Relaxed surfaces of PdCo2O4 (P-3m1)

Miller indices refer to the conventional cell with roughly a = 2.8 Å, c = 10.3 Å. A slab's termination, or an adsorbate's site, needn't be the most stable one. Unless it was free, the lattice is the bulk crystal's, which may come from another functional.

A (0001) slab (4 Co, 8 O and 2 Pd atoms), relaxed in RPBE:
14
Lattice="2.8097 0 0 -1.4048 2.4332 0 0 0 32.5575" pbc="T T F"
O 0 1.622 6.433
Co 1.405 0.811 7.355
O 0 0 8.388
Pd 0 0 10.42
O 0 0 12.45
Co 0 1.622 13.483
O 1.405 0.811 14.406
O 0 1.622 18.152
Co 1.405 0.811 19.074
O 0 0 20.107
Pd 0 0 22.138
O 0 0 24.169
Co 0 1.622 25.202
O 1.405 0.811 26.125

A (0001) slab with O added as an adsorbate (12 Co, 25 O and 6 Pd atoms, net moment 0.8 μB), relaxed in RPBE with the first 33 atoms held:
43
Lattice="0 4.8665 0 -4.2145 2.4332 0 0 0 32.5575" pbc="T T F"
O -2.81 1.622 5.183
O 0 1.622 5.183
O -1.405 4.055 5.183
Co -1.405 0.811 6.105
Co -2.81 3.244 6.105
Co 0 3.244 6.105
O 0 0 7.138
O -1.405 2.433 7.138
O -2.81 4.866 7.138
Pd 0 0 9.17
Pd -1.405 2.433 9.17
Pd -2.81 4.866 9.17
O 0 0 11.2
O -1.405 2.433 11.2
O -2.81 4.866 11.2
Co -2.81 1.622 12.233
Co 0 1.622 12.233
Co -1.405 4.055 12.233
O -1.405 0.811 13.156
O -2.81 3.244 13.156
O 0 3.244 13.156
O -2.81 1.622 16.902
O 0 1.622 16.902
O -1.405 4.055 16.902
Co -1.405 0.811 17.824
Co -2.81 3.244 17.824
Co 0 3.244 17.824
O 0 0 18.857
O -1.405 2.433 18.857
O -2.81 4.866 18.857
Pd 0 0 20.888
Pd -1.405 2.433 20.888
Pd -2.81 4.866 20.888
O -4.197 2.423 22.941
O -1.419 2.411 22.915
O -2.797 4.89 22.915
Co -0.001 1.615 23.915
Co -1.399 4.059 23.915
Co -2.79 1.611 24.032
O -1.351 0.78 24.883
O -0.202 3.147 24.977
O -2.827 3.468 24.977
O -3.391 1.958 25.716

A (0001) slab with O added as an adsorbate (12 Co, 25 O and 6 Pd atoms), relaxed in RPBE with the first 33 atoms held:
43
Lattice="0 4.8665 0 -4.2145 2.4332 0 0 0 32.5575" pbc="T T F"
O -2.81 1.622 5.183
O 0 1.622 5.183
O -1.405 4.055 5.183
Co -1.405 0.811 6.105
Co -2.81 3.244 6.105
Co 0 3.244 6.105
O 0 0 7.138
O -1.405 2.433 7.138
O -2.81 4.866 7.138
Pd 0 0 9.17
Pd -1.405 2.433 9.17
Pd -2.81 4.866 9.17
O 0 0 11.2
O -1.405 2.433 11.2
O -2.81 4.866 11.2
Co -2.81 1.622 12.233
Co 0 1.622 12.233
Co -1.405 4.055 12.233
O -1.405 0.811 13.156
O -2.81 3.244 13.156
O 0 3.244 13.156
O -2.81 1.622 16.902
O 0 1.622 16.902
O -1.405 4.055 16.902
Co -1.405 0.811 17.824
Co -2.81 3.244 17.824
Co 0 3.244 17.824
O 0 0 18.857
O -1.405 2.433 18.857
O -2.81 4.866 18.857
Pd 0 0 20.888
Pd -1.405 2.433 20.888
Pd -2.81 4.866 20.888
O -4.206 2.442 22.923
O -1.421 2.442 22.923
O -2.813 4.855 22.923
Co -0.026 1.637 23.943
Co -1.386 4.071 23.943
Co -2.813 6.465 23.943
O -1.409 0.813 24.879
O -0.004 3.247 24.879
O -2.813 3.246 25.032
O -2.813 3.246 26.345

A (0001) slab with Cl added as an adsorbate (1 Cl, 12 Co, 24 O and 6 Pd atoms, net moment 1.3 μB), relaxed in RPBE with the first 33 atoms held:
43
Lattice="0 4.8665 0 -4.2145 2.4332 0 0 0 32.5575" pbc="T T F"
O -2.81 1.622 5.183
O 0 1.622 5.183
O -1.405 4.055 5.183
Co -1.405 0.811 6.105
Co -2.81 3.244 6.105
Co 0 3.244 6.105
O 0 0 7.138
O -1.405 2.433 7.138
O -2.81 4.866 7.138
Pd 0 0 9.17
Pd -1.405 2.433 9.17
Pd -2.81 4.866 9.17
O 0 0 11.2
O -1.405 2.433 11.2
O -2.81 4.866 11.2
Co -2.81 1.622 12.233
Co 0 1.622 12.233
Co -1.405 4.055 12.233
O -1.405 0.811 13.156
O -2.81 3.244 13.156
O 0 3.244 13.156
O -2.81 1.622 16.902
O 0 1.622 16.902
O -1.405 4.055 16.902
Co -1.405 0.811 17.824
Co -2.81 3.244 17.824
Co 0 3.244 17.824
O 0 0 18.857
O -1.405 2.433 18.857
O -2.81 4.866 18.857
Pd 0 0 20.888
Pd -1.405 2.433 20.888
Pd -2.81 4.866 20.888
O -0.003 0.002 22.922
O -1.404 2.429 22.922
O -2.806 4.868 22.922
Co -2.848 1.644 23.937
Co -1.405 4.012 23.937
Co -4.177 4.078 23.937
O -1.405 0.811 24.94
O -2.81 3.244 24.889
O 0 3.244 24.889
Cl -1.403 0.81 26.733
